Relaxed structures: Sn(100) on MgWO4(010) (wolframite structure)

The metal film is strained to fit the substrate, and the learned potential PET-MAD placed it. DFT then relaxed the substrate's upper half and the film's two nearest planes, with the rest of the film rigid.

The strained film alone (40 Sn atoms), relaxed in r2SCAN+rVV10:
40
Lattice="-4.8724 -4.6683 0 9.8975 -9.3366 0 0 0 32.7708" pbc="T T F"
Sn 4.663 -10.827 18.487
Sn 1.705 -9.892 18.477
Sn 8.441 -8.912 18.479
Sn 5.492 -7.982 18.489
Sn 2.535 -7.048 18.485
Sn -0.422 -6.111 18.473
Sn -3.365 -5.181 18.492
Sn 3.629 -4.293 18.465
Sn 0.675 -3.357 18.493
Sn -2.271 -2.426 18.474
Sn 6.299 -11.349 21.206
Sn 3.343 -10.416 21.218
Sn 0.392 -9.481 21.202
Sn 9.791 -9.337 21.21
Sn 6.836 -8.407 21.208
Sn 3.884 -7.47 21.214
Sn 0.925 -6.537 21.204
Sn -2.02 -5.607 21.213
Sn 2.315 -3.884 21.207
Sn -0.65 -2.946 21.214
Sn 7.19 -11.623 24.175
Sn 4.236 -10.689 24.175
Sn 1.282 -9.755 24.175
Sn 8.888 -9.055 24.175
Sn 5.934 -8.121 24.175
Sn 2.98 -7.188 24.175
Sn 0.026 -6.254 24.175
Sn -2.928 -5.32 24.175
Sn 3.201 -4.153 24.175
Sn 0.247 -3.22 24.175
Sn 6.452 -11.389 27.109
Sn 3.498 -10.456 27.109
Sn 0.544 -9.522 27.109
Sn 9.626 -9.288 27.109
Sn 6.673 -8.355 27.109
Sn 3.719 -7.421 27.109
Sn 0.765 -6.487 27.109
Sn -2.189 -5.554 27.109
Sn 2.462 -3.92 27.109
Sn -0.492 -2.986 27.109

The substrate's slab alone (16 Mg, 64 O and 16 W atoms), relaxed in r2SCAN+rVV10:
96
Lattice="-4.8724 -4.6683 0 9.8975 -9.3366 0 0 0 32.7708" pbc="T T F"
O 4.659 -10.532 5.5
O 2.884 -8.118 5.506
O 7.795 -8.118 5.506
O -0.289 -5.864 5.5
O 4.621 -5.864 5.5
O -2.065 -3.45 5.506
O 2.846 -3.45 5.506
O -0.328 -1.196 5.5
Mg 1.317 -9.325 6.029
Mg 6.228 -9.325 6.029
Mg -3.632 -4.656 6.029
Mg 1.279 -4.656 6.029
W 3.79 -11.654 6.571
W -1.159 -6.986 6.571
W 3.751 -6.986 6.571
W -1.197 -2.318 6.571
O 5.299 -12.694 7.076
O 2.275 -10.632 7.076
O 7.185 -10.632 7.076
O 0.35 -8.025 7.076
O 5.261 -8.025 7.076
O -2.674 -5.964 7.076
O 2.237 -5.964 7.076
O 0.312 -3.357 7.076
O 4.705 -10.649 8.261
O 2.818 -8.019 8.265
O 7.728 -8.019 8.265
O -0.244 -5.981 8.261
O 4.667 -5.981 8.261
O -2.131 -3.351 8.265
O 2.78 -3.351 8.265
O -0.282 -1.312 8.261
W 6.237 -11.674 8.715
W 1.288 -7.005 8.715
W 6.199 -7.005 8.715
W 1.25 -2.337 8.715
Mg 3.759 -9.337 9.537
Mg 8.67 -9.337 9.537
Mg -1.189 -4.668 9.537
Mg 3.721 -4.668 9.537
O 5.501 -12.871 9.819
O 2.056 -10.47 9.819
O 6.966 -10.47 9.819
O 0.553 -8.203 9.819
O 5.463 -8.203 9.819
O -2.893 -5.802 9.819
O 2.017 -5.802 9.819
O 0.514 -3.535 9.819
O 4.511 -10.47 11.195
O 3.008 -8.203 11.195
O 7.918 -8.203 11.195
O -0.438 -5.802 11.195
O 4.473 -5.802 11.195
O -1.941 -3.535 11.195
O 2.97 -3.535 11.195
O -0.476 -1.133 11.195
Mg 1.304 -9.337 11.476
Mg 6.215 -9.337 11.476
Mg -3.645 -4.668 11.476
Mg 1.266 -4.668 11.476
W 3.778 -11.669 12.298
W -1.171 -7.001 12.298
W 3.739 -7.001 12.298
W -1.209 -2.333 12.298
O 5.309 -12.692 12.75
O 2.248 -10.652 12.748
O 7.158 -10.652 12.748
O 0.36 -8.023 12.75
O 5.271 -8.023 12.75
O -2.701 -5.984 12.748
O 2.21 -5.984 12.748
O 0.322 -3.355 12.75
O 4.72 -10.645 13.936
O 2.793 -8.037 13.937
O 7.703 -8.037 13.937
O -0.229 -5.976 13.936
O 4.681 -5.976 13.936
O -2.156 -3.369 13.937
O 2.755 -3.369 13.937
O -0.267 -1.308 13.936
W 6.229 -11.679 14.442
W 1.281 -7.011 14.442
W 6.191 -7.011 14.442
W 1.242 -2.343 14.442
Mg 3.754 -9.343 14.98
Mg 8.664 -9.343 14.98
Mg -1.195 -4.675 14.98
Mg 3.716 -4.675 14.98
O 5.36 -12.803 15.508
O 2.187 -10.55 15.506
O 7.098 -10.55 15.506
O 0.411 -8.135 15.508
O 5.322 -8.135 15.508
O -2.762 -5.882 15.506
O 2.149 -5.882 15.506
O 0.373 -3.467 15.508

The strained film alone (40 Sn atoms), relaxed in r2SCAN+rVV10:
40
Lattice="-4.8724 -4.6683 0 9.8975 -9.3366 0 0 0 32.7708" pbc="T T F"
Sn 4.639 -10.77 17.926
Sn 1.685 -9.836 17.926
Sn 8.494 -8.883 17.95
Sn 5.54 -7.949 17.95
Sn 2.586 -7.015 17.95
Sn -0.368 -6.082 17.95
Sn -3.322 -5.148 17.95
Sn 3.604 -4.235 17.926
Sn 0.65 -3.301 17.926
Sn -2.304 -2.367 17.926
Sn 6.336 -11.31 20.68
Sn 3.382 -10.376 20.68
Sn 0.428 -9.442 20.68
Sn 9.827 -9.3 20.686
Sn 6.873 -8.366 20.686
Sn 3.919 -7.432 20.686
Sn 0.965 -6.499 20.686
Sn -1.989 -5.565 20.686
Sn 2.347 -3.84 20.68
Sn -0.607 -2.907 20.68
Sn 7.225 -11.59 23.656
Sn 4.271 -10.656 23.656
Sn 1.317 -9.723 23.656
Sn 8.923 -9.023 23.656
Sn 5.969 -8.089 23.656
Sn 3.015 -7.155 23.656
Sn 0.061 -6.222 23.656
Sn -2.893 -5.288 23.656
Sn 3.235 -4.121 23.656
Sn 0.281 -3.187 23.656
Sn 6.486 -11.357 26.59
Sn 3.532 -10.423 26.59
Sn 0.578 -9.489 26.59
Sn 9.661 -9.256 26.59
Sn 6.707 -8.322 26.59
Sn 3.753 -7.389 26.59
Sn 0.799 -6.455 26.59
Sn -2.155 -5.521 26.59
Sn 2.497 -3.888 26.59
Sn -0.457 -2.954 26.59
